Relaxed structures from a DFT study of Cu on Hf's site in HfZrO4 (P21)

They can include metastable forms and reference structures, such as a clean host or a free molecule. Learned potentials proposed many of the starting structures, and made any amorphous part.

A periodic cell (CuHf15O64Zr16, charge -3), relaxed in r2SCAN:
96
Lattice="-0.0046 0 10.5321 10.0993 0 5.2652 -0.0023 10.1551 5.266" pbc="T T T"
O 2.207 0.814 1.984
Zr 1.156 2.529 2.41
Zr 3.848 0.03 2.779
O 2.888 3.238 3.34
O 0.222 1.287 3.895
O 5.229 1.286 3.856
O 0.206 6.354 3.891
O 0.183 3.83 4.074
O 2.88 0.724 4.599
O 7.857 0.746 4.575
O 2.899 5.714 4.581
Hf 3.858 2.549 5.086
Hf 1.163 0.026 5.415
Hf 6.2 0.001 5.439
Hf 1.18 5.084 5.457
O 2.179 3.247 5.948
O 2.143 7.91 5.937
O 7.246 3.268 5.958
O 4.826 1.284 6.475
O 4.851 6.334 6.461
O 9.709 1.405 6.635
O 4.866 3.81 6.674
O 2.126 0.681 7.186
O 7.14 0.659 7.21
O 7.197 5.779 7.2
O 2.093 5.664 7.258
Zr 6.243 2.541 7.724
Zr 1.133 7.628 7.709
Zr 6.218 7.637 7.736
Zr 1.175 2.539 7.763
Zr 8.957 0.033 8.01
Zr 3.845 0.035 8.104
Zr 3.857 5.091 8.067
Zr 8.922 5.11 8.086
O 2.902 3.279 8.594
O 7.94 3.263 8.605
O 2.865 8.345 8.587
O 7.889 8.329 8.628
O 0.007 1.41 8.999
O 5.284 1.293 9.136
O 5.225 6.367 9.128
O 0.158 6.383 9.15
O 5.245 3.833 9.336
O 0.204 3.862 9.349
O 0.177 8.919 9.311
O 5.227 8.896 9.322
O 2.877 0.893 9.722
O 7.913 0.75 9.824
O 2.844 5.847 9.839
O 7.901 5.83 9.837
Hf 8.942 2.545 10.361
Hf 3.856 2.558 10.352
Hf 3.854 7.643 10.355
Hf 8.991 7.691 10.366
Hf 6.231 0.023 10.686
Hf 1.153 5.136 10.721
Hf 6.232 5.097 10.701
O 7.26 3.291 11.224
O 2.221 3.367 11.235
O 7.224 8.347 11.213
O 2.162 8.351 11.21
O 4.863 1.286 11.711
O 9.905 1.281 11.697
O 9.861 6.311 11.735
O 4.838 6.356 11.712
O 4.834 8.892 11.912
O 4.894 3.821 11.953
O 9.908 3.798 11.951
O 9.809 8.803 11.982
O 7.202 0.718 12.444
O 2.135 5.807 12.477
O 7.189 5.786 12.464
Zr 6.242 2.55 13.005
Zr 6.22 7.648 12.974
Zr 1.139 7.691 13.018
Zr 8.94 0.013 13.349
Zr 3.835 5.07 13.317
Zr 8.911 5.091 13.341
O 2.926 8.265 13.831
O 7.903 3.302 13.887
O 7.896 8.312 13.895
O 5.233 6.348 14.378
O 0.153 8.877 14.482
O 5.237 3.814 14.605
O 5.249 8.912 14.577
O 7.894 5.827 15.118
Hf 8.964 2.505 15.637
Hf 3.892 7.576 15.59
Hf 8.908 7.66 15.613
Hf 6.227 5.061 15.966
Cu 2.045 9.779 16.11
O 7.222 8.361 16.5
O 9.875 6.407 17.026
O 9.875 8.926 17.14
O 9.925 3.891 17.185
O 4.838 8.883 17.182

A periodic cell (CuHf15O64Zr16, charge -1, atomic moments summing to 1.9 μB), relaxed in r2SCAN:
96
Lattice="-0.0046 0 10.5321 10.0993 0 5.2652 -0.0023 10.1551 5.266" pbc="T T T"
O 2.139 0.669 1.899
Zr 1.151 2.517 2.413
Zr 3.863 0.008 2.78
O 2.885 3.213 3.32
O 0.194 1.286 3.876
O 5.22 1.273 3.856
O 0.199 6.384 3.881
O 0.191 3.834 4.058
O 2.846 0.735 4.545
O 7.862 0.752 4.566
O 2.872 5.778 4.574
Hf 3.857 2.544 5.089
Hf 1.163 0.022 5.425
Hf 6.205 0.013 5.44
Hf 1.173 5.096 5.439
O 2.188 3.29 5.949
O 7.24 3.265 5.968
O 2.215 8.198 5.971
O 4.824 1.276 6.462
O 4.874 6.339 6.462
O 9.778 1.343 6.559
O 4.866 3.808 6.68
O 2.136 0.707 7.184
O 7.155 0.683 7.21
O 2.151 5.775 7.204
O 7.213 5.787 7.191
Zr 6.223 2.536 7.737
Zr 1.154 2.557 7.739
Zr 6.249 7.625 7.735
Zr 1.179 7.634 7.751
Zr 8.935 0.045 8.031
Zr 3.868 5.071 8.076
Zr 8.925 5.11 8.079
O 2.884 3.229 8.608
O 7.927 3.269 8.606
O 2.898 8.321 8.609
O 7.979 8.313 8.608
O 0.037 1.4 9.011
O 5.194 1.262 9.133
O 5.237 6.345 9.122
O 0.181 6.376 9.149
O 5.223 3.797 9.349
O 0.193 3.86 9.336
O 0.194 8.913 9.322
O 5.255 8.886 9.321
O 7.885 0.763 9.81
O 2.847 5.824 9.834
O 7.909 5.833 9.842
O 2.833 0.673 9.856
Hf 3.826 2.5 10.373
Hf 8.927 2.561 10.351
Hf 3.879 7.62 10.364
Hf 8.973 7.675 10.365
Hf 6.223 0.016 10.695
Hf 1.158 5.111 10.714
Hf 6.229 5.072 10.694
O 2.191 3.308 11.228
O 7.248 3.279 11.23
O 2.198 8.364 11.228
O 7.266 8.371 11.227
O 4.853 1.269 11.734
O 9.898 1.289 11.688
O 4.855 6.344 11.717
O 9.894 6.371 11.748
O 4.868 3.802 11.944
O 9.902 3.831 11.932
O 4.858 8.883 11.926
O 9.958 8.909 11.915
O 7.206 0.717 12.446
O 2.15 5.804 12.466
O 7.197 5.783 12.454
Zr 6.232 2.55 13.009
Zr 6.24 7.63 12.985
Zr 1.18 7.668 13.013
Zr 8.931 0.038 13.339
Zr 3.849 5.069 13.32
Zr 8.908 5.105 13.342
Zr 3.819 10.15 13.353
O 7.902 3.306 13.889
O 2.928 8.28 13.866
O 7.964 8.311 13.852
O 5.237 6.337 14.379
O 5.222 3.81 14.609
O 5.277 8.881 14.586
O 0.245 8.958 14.605
O 7.897 5.843 15.112
Hf 8.948 2.523 15.625
Hf 3.925 7.592 15.607
Hf 8.926 7.646 15.626
Hf 6.236 5.055 15.967
Cu 1.338 9.915 16.071
O 7.249 8.371 16.498
O 9.896 6.389 17.015
O 9.918 3.856 17.193
O 4.862 8.879 17.188
O 9.914 8.916 17.191

A periodic cell (CuHf15O64Zr16, charge +1, atomic moments summing to 1.9 μB), relaxed in r2SCAN:
96
Lattice="-0.0046 0 10.5321 10.0993 0 5.2652 -0.0023 10.1551 5.266" pbc="T T T"
Zr 1.122 2.61 2.429
O 2.877 3.232 3.315
O 0.209 1.279 3.814
O 5.278 1.27 3.865
O 0.19 6.376 3.869
O 0.2 3.833 4.035
O 2.822 0.753 4.433
O 2.849 5.809 4.55
O 7.906 0.733 4.569
Hf 3.864 2.55 5.067
Hf 1.187 0.012 5.426
Hf 6.264 0.001 5.419
Hf 1.171 5.092 5.437
Cu 1.023 9.806 5.62
O 7.239 3.241 5.969
O 2.208 3.288 5.951
O 2.14 8.191 5.969
O 4.842 1.244 6.409
O 4.859 6.326 6.447
O 9.899 1.26 6.492
O 4.863 3.78 6.676
O 7.151 0.68 7.213
O 2.15 5.745 7.208
O 7.205 5.781 7.171
O 2.182 0.724 7.25
Zr 6.226 2.527 7.73
Zr 1.167 2.574 7.734
Zr 6.26 7.6 7.706
Zr 1.193 7.579 7.776
Zr 8.914 0.038 8.059
Zr 3.873 5.053 8.055
Zr 8.912 5.115 8.059
Zr 4.002 10.139 8.095
O 7.938 3.257 8.588
O 7.964 8.296 8.593
O 2.891 8.369 8.596
O 2.88 3.211 8.68
O 0.043 1.393 8.971
O 4.984 1.248 9.142
O 5.227 6.343 9.105
O 0.165 6.369 9.153
O 5.265 3.809 9.336
O 0.204 3.857 9.338
O 5.266 8.887 9.301
O 0.196 8.916 9.351
O 7.84 0.797 9.789
O 7.905 5.814 9.818
O 2.833 5.853 9.808
Hf 8.927 2.561 10.347
Hf 3.875 7.597 10.339
Hf 3.897 2.644 10.444
Hf 8.922 7.612 10.362
O 2.581 0.808 10.644
Hf 6.209 0.009 10.69
Hf 1.159 5.126 10.707
Hf 6.238 5.094 10.694
O 7.258 3.289 11.229
O 7.25 8.345 11.221
O 2.222 3.408 11.291
O 2.258 8.417 11.261
O 9.928 1.271 11.647
O 4.884 1.296 11.748
O 4.854 6.348 11.71
O 9.895 6.337 11.745
O 4.882 3.824 11.928
O 9.902 3.813 11.917
O 4.899 8.857 11.899
O 9.874 8.829 11.978
O 2.325 0.754 12.113
O 7.211 0.722 12.44
O 7.206 5.778 12.45
O 2.158 5.868 12.453
Zr 6.263 2.565 13
Zr 6.271 7.596 13.006
Zr 1.182 7.663 13.028
Zr 3.917 10.074 13.183
Zr 8.927 0.033 13.31
Zr 3.836 5.087 13.313
Zr 8.921 5.09 13.338
O 7.92 3.295 13.901
O 7.963 8.334 13.866
O 2.878 8.4 13.924
O 5.207 6.345 14.372
O 5.217 3.81 14.59
O 0.161 8.939 14.64
O 5.266 8.885 14.561
O 7.873 5.854 15.091
Hf 8.965 2.505 15.607
Hf 3.888 7.596 15.608
Hf 8.921 7.637 15.632
Hf 6.23 5.043 15.954
O 7.252 8.393 16.492
O 9.89 6.379 17.013
O 9.898 3.835 17.182
O 4.852 8.875 17.166
O 9.946 8.904 17.212

A periodic cell (CuHf15O64Zr16, charge +3, atomic moments summing to 1.7 μB), relaxed in r2SCAN:
96
Lattice="-0.0046 0 10.5321 10.0993 0 5.2652 -0.0023 10.1551 5.266" pbc="T T T"
O 2.171 0.806 2.38
Zr 1.154 2.611 2.544
O 2.844 3.356 3.426
O 0.126 1.293 3.928
O 5.224 1.268 3.856
O 0.183 6.356 3.853
O 0.175 3.835 4.079
O 2.813 0.752 4.536
O 7.911 0.733 4.572
O 2.831 5.92 4.554
Hf 3.886 2.568 5.1
Hf 6.227 0.003 5.41
Hf 1.185 5.098 5.436
Hf 1.124 0.002 5.465
O 7.225 3.241 5.987
O 2.229 3.344 6.04
O 4.834 1.241 6.426
O 4.878 6.303 6.428
O 9.87 1.292 6.537
O 4.865 3.769 6.688
O 2.197 5.938 7.122
O 2.154 0.717 7.226
O 7.166 0.664 7.215
O 7.227 5.78 7.169
Zr 1.173 2.553 7.739
Zr 6.253 7.569 7.724
Zr 6.218 2.503 7.763
Zr 1.102 7.57 7.873
Zr 3.846 5.064 8.029
Zr 3.952 10.102 8.021
Zr 8.893 0.016 8.113
Zr 8.915 5.082 8.054
O 2.886 8.297 8.463
O 7.923 3.246 8.616
O 7.947 8.302 8.585
O 2.862 3.196 8.683
O 5.054 1.251 9.128
O 0.169 6.32 9.146
O 5.204 6.316 9.085
O 0.158 1.236 9.181
O 0.185 3.792 9.324
O 5.235 3.804 9.342
O 5.234 8.868 9.31
O 0.179 8.887 9.369
O 7.841 0.768 9.811
O 2.811 5.811 9.786
O 7.888 5.815 9.816
O 2.843 0.425 10.027
Hf 3.867 7.581 10.32
Hf 8.902 7.562 10.339
Hf 3.907 2.621 10.425
Hf 8.906 2.564 10.376
Cu 0.282 0.026 10.597
Hf 1.172 5.037 10.711
Hf 6.217 5.074 10.689
O 2.234 8.39 11.211
O 7.284 8.371 11.216
O 2.193 3.25 11.293
O 7.222 3.278 11.25
O 4.816 1.256 11.721
O 4.855 6.349 11.696
O 9.868 1.275 11.775
O 9.912 6.375 11.751
O 4.841 3.81 11.936
O 9.917 3.823 11.929
O 4.888 8.859 11.885
O 10.054 8.915 11.883
O 2.163 5.789 12.428
O 7.203 5.781 12.436
O 7.162 0.695 12.453
Zr 6.287 7.624 12.945
Zr 6.215 2.543 13.009
Zr 1.215 7.603 12.99
Zr 3.882 10.078 13.201
Zr 3.85 5.098 13.33
Zr 8.885 5.06 13.321
O 8.017 8.283 13.83
O 7.924 3.241 13.885
O 2.927 8.281 13.872
O 5.25 6.362 14.377
O 5.316 8.885 14.522
O 5.232 3.819 14.595
O 0.18 8.867 14.619
O 7.898 5.793 15.096
Hf 4.038 7.571 15.524
Hf 8.897 2.57 15.63
Hf 8.906 7.585 15.657
Hf 6.245 5.029 15.978
Hf 6.209 10.152 15.955
O 2.878 9.579 16.199
O 7.269 8.377 16.48
O 9.921 6.337 16.995
O 9.884 3.802 17.193
O 4.918 8.818 17.161
O 9.939 8.88 17.22
Zr 8.86 10.14 18.559

A periodic cell (CuHf15O64Zr16, charge -2, atomic moments summing to 1 μB), relaxed in r2SCAN:
96
Lattice="-0.0046 0 10.5321 10.0993 0 5.2652 -0.0023 10.1551 5.266" pbc="T T T"
O 2.147 0.695 1.885
Zr 1.149 2.518 2.401
Zr 3.847 0.013 2.768
O 2.89 3.202 3.31
O 5.219 1.269 3.847
O 0.211 1.289 3.881
O 0.213 6.39 3.89
O 0.192 3.84 4.062
O 2.857 0.725 4.552
O 7.86 0.756 4.565
O 2.898 5.722 4.578
Hf 3.857 2.538 5.082
Hf 1.167 0.026 5.42
Hf 6.208 0.007 5.44
Hf 1.184 5.094 5.452
O 2.176 3.254 5.932
O 7.243 3.265 5.966
O 2.257 8.01 6.01
O 4.826 1.274 6.458
O 4.875 6.326 6.471
O 9.709 1.399 6.611
O 4.867 3.801 6.679
O 2.134 0.699 7.184
O 7.142 0.666 7.217
O 7.217 5.784 7.192
O 2.106 5.651 7.261
Zr 6.232 2.53 7.735
Zr 1.161 2.562 7.737
Zr 1.198 7.628 7.714
Zr 6.249 7.627 7.739
Zr 8.95 0.041 8.023
Zr 3.827 0.002 8.098
Zr 3.869 5.062 8.082
Zr 8.932 5.12 8.087
O 2.901 3.215 8.599
O 7.929 3.277 8.606
O 2.9 8.33 8.621
O 7.971 8.318 8.613
O 0.019 1.418 8.996
O 5.22 1.267 9.131
O 5.244 6.347 9.126
O 0.186 6.383 9.156
O 0.202 3.867 9.339
O 0.196 8.919 9.316
O 5.26 8.884 9.321
O 5.227 3.799 9.35
O 2.847 0.712 9.822
O 7.897 0.761 9.809
O 2.86 5.828 9.846
O 7.915 5.837 9.842
Hf 8.936 2.559 10.35
Hf 3.825 2.491 10.364
Hf 3.882 7.627 10.365
Hf 9.001 7.698 10.369
Hf 6.228 0.011 10.689
Hf 1.16 5.129 10.716
Hf 6.239 5.075 10.696
O 2.2 3.324 11.223
O 7.254 3.277 11.226
O 2.197 8.362 11.23
O 7.272 8.372 11.226
O 4.86 1.265 11.724
O 9.903 1.29 11.686
O 4.862 6.343 11.717
O 9.888 6.365 11.747
O 4.882 3.8 11.949
O 9.896 3.826 11.932
O 4.857 8.879 11.922
O 9.964 8.916 11.909
O 7.212 0.72 12.442
O 2.154 5.81 12.473
O 7.206 5.785 12.454
Zr 6.239 2.547 13.008
Zr 6.241 7.633 12.985
Zr 1.175 7.685 13.017
Zr 8.937 0.036 13.335
Zr 3.852 5.058 13.314
Zr 8.92 5.111 13.345
O 7.897 3.319 13.889
O 2.93 8.279 13.87
O 7.96 8.305 13.855
O 5.249 6.325 14.374
O 5.229 3.8 14.611
O 5.28 8.886 14.583
O 0.244 8.962 14.573
O 7.904 5.841 15.117
Hf 8.953 2.525 15.627
Hf 3.914 7.568 15.611
Hf 8.934 7.654 15.618
Hf 6.238 5.053 15.966
Cu 1.366 9.957 16.04
O 7.252 8.368 16.498
O 9.898 6.406 17.023
O 9.931 3.885 17.19
O 4.868 8.88 17.192
O 9.909 8.924 17.177

A periodic cell (CuHf15O64Zr16, atomic moments summing to 0.9 μB), relaxed in r2SCAN:
96
Lattice="-0.0046 0 10.5321 10.0993 0 5.2652 -0.0023 10.1551 5.266" pbc="T T T"
O 2.091 0.589 1.866
Zr 1.125 2.529 2.421
O 2.878 3.201 3.302
O 0.179 1.291 3.874
O 5.218 1.266 3.854
O 0.206 6.404 3.883
O 0.193 3.846 4.053
O 2.818 0.741 4.497
O 7.86 0.759 4.56
O 2.879 5.765 4.57
Hf 3.851 2.544 5.081
Hf 1.156 0.025 5.431
Hf 6.211 0.019 5.438
Hf 1.175 5.104 5.443
O 2.186 3.294 5.947
O 7.233 3.261 5.978
O 2.215 8.134 5.972
O 4.812 1.266 6.445
O 4.886 6.332 6.463
O 9.765 1.351 6.564
O 4.861 3.799 6.683
O 2.141 0.718 7.184
O 7.139 0.69 7.216
O 2.153 5.775 7.209
O 7.222 5.796 7.185
Zr 6.217 2.533 7.742
Zr 1.149 2.571 7.737
Zr 6.269 7.618 7.734
Zr 1.189 7.625 7.783
Zr 8.917 0.062 8.039
Zr 3.877 5.064 8.077
Zr 8.928 5.121 8.079
Zr 3.888 10.144 8.055
O 2.878 3.22 8.623
O 7.919 3.287 8.609
O 2.911 8.313 8.609
O 8.016 8.32 8.604
O 0.027 1.414 9.001
O 5.115 1.248 9.132
O 5.244 6.34 9.118
O 0.188 6.376 9.157
O 0.188 3.867 9.334
O 0.19 8.92 9.33
O 5.262 8.886 9.319
O 5.223 3.793 9.351
O 7.856 0.787 9.795
O 2.852 5.817 9.835
O 7.914 5.846 9.839
O 2.775 0.613 9.907
Hf 3.83 2.522 10.387
Hf 8.921 2.575 10.351
Hf 3.885 7.609 10.364
Hf 8.972 7.676 10.365
Hf 6.214 0.011 10.698
Hf 1.16 5.104 10.711
Hf 6.238 5.074 10.693
O 2.177 3.285 11.233
O 7.242 3.283 11.236
O 2.217 8.378 11.232
O 7.287 8.39 11.232
O 4.829 1.258 11.738
O 9.892 1.294 11.681
O 4.864 6.341 11.718
O 9.894 6.399 11.761
O 4.855 3.794 11.933
O 9.899 3.846 11.926
O 4.87 8.876 11.928
O 10.022 8.956 11.89
O 7.2 0.725 12.444
O 7.202 5.789 12.448
O 2.156 5.805 12.459
Zr 6.231 2.554 13.012
Zr 6.253 7.625 12.989
Zr 1.2 7.655 13.002
Zr 8.926 0.061 13.332
Zr 3.852 5.064 13.317
Zr 8.908 5.112 13.344
Zr 3.814 10.121 13.319
O 7.993 8.316 13.833
O 7.889 3.321 13.897
O 2.938 8.268 13.866
O 5.245 6.328 14.375
O 5.212 3.805 14.607
O 5.29 8.874 14.582
O 0.285 8.996 14.651
O 7.895 5.854 15.109
Hf 8.941 2.528 15.622
Hf 3.952 7.57 15.596
Hf 8.931 7.643 15.633
Hf 6.242 5.045 15.966
Cu 1.315 9.908 16.097
O 7.262 8.386 16.498
O 9.906 6.391 17.013
O 9.916 3.861 17.195
O 4.871 8.868 17.188
O 9.934 8.919 17.215

A periodic cell (CuHf15O64Zr16, charge +2, atomic moments summing to 0.9 μB), relaxed in r2SCAN:
96
Lattice="-0.0046 0 10.5321 10.0993 0 5.2652 -0.0023 10.1551 5.266" pbc="T T T"
O 2.351 0.81 1.697
Zr 1.157 2.615 2.458
O 2.876 3.268 3.33
O 0.187 1.285 3.795
O 5.28 1.274 3.864
O 0.184 6.373 3.859
O 0.202 3.836 4.037
O 2.817 0.772 4.426
O 2.833 5.852 4.54
O 7.906 0.735 4.554
Hf 3.868 2.555 5.072
Hf 1.196 0.008 5.425
Hf 6.272 0.001 5.411
Hf 1.171 5.1 5.43
Cu 0.967 9.817 5.739
O 7.243 3.24 5.968
O 2.216 3.313 5.953
O 2.101 8.252 5.98
O 4.852 1.243 6.402
O 9.954 1.184 6.436
O 4.862 6.328 6.441
O 4.87 3.781 6.676
O 2.189 0.745 7.233
O 7.169 0.692 7.2
O 2.165 5.781 7.19
O 7.209 5.778 7.164
Zr 6.228 2.525 7.722
Zr 1.17 2.577 7.723
Zr 6.262 7.591 7.696
Zr 1.208 7.566 7.808
Zr 3.878 5.057 8.049
Zr 8.914 5.097 8.046
Zr 8.885 0.038 8.093
Zr 4.021 10.134 8.105
O 7.935 3.252 8.586
O 7.973 8.289 8.582
O 2.902 8.367 8.601
O 2.874 3.226 8.681
O 0.043 1.392 8.949
O 4.95 1.244 9.139
O 5.232 6.338 9.101
O 0.167 6.359 9.153
O 5.265 3.807 9.333
O 0.199 3.852 9.333
O 5.281 8.881 9.3
O 0.201 8.911 9.354
O 7.823 0.803 9.784
O 7.907 5.798 9.807
O 2.829 5.856 9.8
Hf 8.927 2.567 10.345
Hf 3.885 7.593 10.34
Hf 8.9 7.585 10.345
Hf 3.911 2.657 10.431
Hf 6.198 0.005 10.687
Hf 1.171 5.103 10.701
Hf 6.24 5.091 10.692
O 2.465 0.75 10.77
O 7.256 3.288 11.229
O 7.259 8.345 11.221
O 2.232 3.393 11.289
O 2.28 8.431 11.271
O 9.924 1.264 11.63
O 4.864 1.29 11.731
O 4.862 6.347 11.712
O 9.898 6.352 11.752
O 4.882 3.825 11.923
O 9.901 3.819 11.911
O 4.913 8.853 11.893
O 9.859 8.832 11.964
O 7.198 0.719 12.436
O 7.21 5.781 12.442
O 2.166 5.864 12.442
Zr 6.263 2.564 12.994
Zr 1.199 7.646 13.028
Zr 6.269 7.593 13.002
Zr 3.912 10.071 13.162
Zr 8.926 0.035 13.296
Zr 3.846 5.096 13.315
Zr 8.92 5.089 13.335
O 7.917 3.295 13.902
O 7.985 8.332 13.854
O 2.863 8.428 13.943
O 5.202 6.355 14.376
O 5.218 3.815 14.587
O 5.271 8.881 14.553
O 0.136 8.941 14.657
O 7.87 5.86 15.081
Hf 8.964 2.496 15.582
Hf 3.886 7.607 15.603
Hf 8.928 7.623 15.644
Hf 6.235 5.044 15.949
O 7.258 8.397 16.484
O 9.896 6.347 17.005
O 9.894 3.777 17.183
O 4.849 8.87 17.159
O 9.962 8.888 17.222

A periodic cell (CuHf15O64Zr16, charge -1, atomic moments summing to 1.9 μB), relaxed in r2SCAN:
96
Lattice="-0.0046 0 10.5321 10.0993 0 5.2652 -0.0023 10.1551 5.266" pbc="T T T"
O 2.148 0.675 1.905
Zr 1.161 2.517 2.4
Zr 3.869 0.004 2.767
O 2.883 3.217 3.304
O 0.178 1.287 3.835
O 5.218 1.272 3.841
O 0.193 6.383 3.864
O 0.188 3.833 4.046
O 2.842 0.74 4.533
O 7.852 0.753 4.542
O 2.865 5.784 4.559
Hf 3.857 2.542 5.075
Hf 1.167 0.016 5.407
Hf 6.204 0.012 5.426
Hf 1.17 5.09 5.424
O 2.187 3.288 5.931
O 7.24 3.268 5.949
O 2.213 8.221 5.962
O 4.828 1.275 6.448
O 4.869 6.337 6.448
O 9.853 1.296 6.474
O 4.863 3.808 6.664
O 2.135 0.708 7.169
O 7.179 0.704 7.181
O 2.149 5.768 7.19
O 7.209 5.783 7.174
Zr 6.22 2.539 7.719
Zr 1.155 2.555 7.719
Zr 1.186 7.626 7.736
Zr 6.248 7.619 7.722
Zr 8.931 0.037 8.013
Zr 3.867 5.07 8.062
Zr 8.922 5.105 8.063
O 2.882 3.233 8.592
O 7.926 3.265 8.588
O 2.899 8.321 8.601
O 7.969 8.309 8.597
O 0.015 1.407 8.965
O 5.196 1.26 9.114
O 5.232 6.343 9.11
O 0.177 6.374 9.132
O 5.223 3.796 9.333
O 0.191 3.859 9.323
O 0.193 8.91 9.311
O 5.254 8.883 9.315
O 2.831 0.684 9.849
O 7.881 0.761 9.791
O 2.841 5.828 9.821
O 7.904 5.828 9.823
Hf 8.923 2.556 10.333
Hf 3.825 2.497 10.356
Hf 3.877 7.62 10.355
Hf 8.966 7.669 10.351
Hf 6.223 0.012 10.681
Hf 1.158 5.106 10.7
Hf 6.227 5.071 10.681
O 2.196 3.314 11.215
O 7.247 3.28 11.214
O 2.199 8.366 11.219
O 7.263 8.376 11.218
O 4.853 1.267 11.717
O 9.903 1.281 11.653
O 4.852 6.343 11.706
O 9.895 6.364 11.729
O 4.868 3.803 11.931
O 9.899 3.826 11.919
O 4.858 8.885 11.923
O 9.941 8.889 11.917
O 7.206 0.722 12.426
O 7.199 5.79 12.436
O 2.146 5.805 12.452
Zr 6.231 2.548 12.992
Zr 6.235 7.63 12.976
Zr 1.175 7.665 13.006
Zr 8.925 0.03 13.315
Zr 3.848 5.069 13.305
Zr 8.907 5.103 13.325
Zr 3.812 10.151 13.349
O 7.957 8.323 13.843
O 7.896 3.312 13.875
O 2.918 8.284 13.857
O 5.231 6.336 14.364
O 5.218 3.808 14.594
O 5.267 8.878 14.582
O 0.223 8.963 14.603
O 7.89 5.849 15.092
Hf 8.946 2.517 15.602
Hf 3.911 7.593 15.601
Hf 8.925 7.643 15.613
Hf 6.232 5.057 15.949
Cu 1.288 9.944 16.099
O 7.253 8.373 16.487
O 9.892 6.377 16.999
O 9.908 3.833 17.181
O 4.867 8.878 17.183
O 9.916 8.908 17.181

A periodic cell (CuHf15O64Zr16, charge -3), relaxed in r2SCAN:
96
Lattice="-0.0046 0 10.5321 10.0993 0 5.2652 -0.0023 10.1551 5.266" pbc="T T T"
O 2.202 0.794 1.984
Zr 1.163 2.508 2.415
Zr 3.838 0.029 2.782
O 2.896 3.217 3.342
O 0.222 1.282 3.904
O 5.225 1.275 3.869
O 0.205 6.359 3.909
O 0.185 3.832 4.089
O 2.877 0.71 4.609
O 7.857 0.736 4.589
O 2.911 5.681 4.596
Hf 3.857 2.54 5.095
Hf 1.162 0.019 5.432
Hf 1.183 5.09 5.475
O 2.12 7.846 5.946
O 2.173 3.232 5.955
O 7.245 3.26 5.972
O 4.827 1.278 6.486
O 4.85 6.325 6.482
O 9.71 1.393 6.643
O 4.864 3.8 6.687
O 2.122 0.671 7.203
O 7.14 0.652 7.224
O 7.196 5.771 7.216
O 2.079 5.623 7.293
Zr 6.243 2.532 7.74
Zr 1.133 7.615 7.728
Zr 1.17 2.54 7.772
Zr 6.22 7.629 7.754
Zr 8.958 0.028 8.019
Zr 3.844 0.029 8.117
Zr 3.857 5.073 8.087
Zr 8.924 5.105 8.103
O 2.91 3.249 8.604
O 7.941 3.256 8.617
O 2.867 8.333 8.591
O 7.91 8.311 8.637
O 0.005 1.411 9.01
O 5.286 1.281 9.147
O 5.225 6.355 9.144
O 0.157 6.379 9.168
O 0.175 8.914 9.328
O 5.232 8.885 9.333
O 5.239 3.821 9.352
O 0.204 3.861 9.36
O 7.915 0.739 9.835
O 2.898 0.852 9.753
O 2.842 5.839 9.855
O 7.901 5.817 9.852
Hf 3.846 2.528 10.367
Hf 8.945 2.54 10.372
Hf 3.855 7.634 10.368
Hf 8.995 7.688 10.384
Hf 6.234 0.013 10.7
Hf 1.15 5.127 10.738
Hf 6.231 5.082 10.716
Hf 6.197 10.147 10.721
O 7.259 3.277 11.237
O 2.221 3.357 11.245
O 2.162 8.34 11.223
O 7.229 8.339 11.23
O 4.87 1.273 11.727
O 9.907 1.274 11.708
O 4.837 6.348 11.727
O 9.853 6.307 11.76
O 4.834 8.883 11.925
O 4.895 3.808 11.97
O 9.903 3.792 11.96
O 9.829 8.806 11.992
O 7.208 0.703 12.461
O 2.131 5.801 12.494
O 7.181 5.777 12.483
Zr 6.242 2.538 13.02
Zr 6.22 7.642 12.99
Zr 1.142 7.687 13.037
Zr 3.835 5.06 13.328
Zr 8.95 0.008 13.369
Zr 8.906 5.084 13.354
O 2.928 8.253 13.848
O 7.902 3.296 13.9
O 7.901 8.306 13.907
O 5.23 6.343 14.398
O 0.174 8.888 14.522
O 5.238 3.805 14.619
O 5.246 8.903 14.593
O 7.893 5.821 15.133
Hf 8.965 2.498 15.649
Hf 3.886 7.563 15.612
Hf 8.907 7.653 15.63
Hf 6.228 5.051 15.983
Cu 1.923 9.707 16.026
O 7.22 8.349 16.518
O 9.874 6.401 17.042
O 9.927 3.88 17.199
O 4.829 8.871 17.193
O 9.877 8.915 17.163
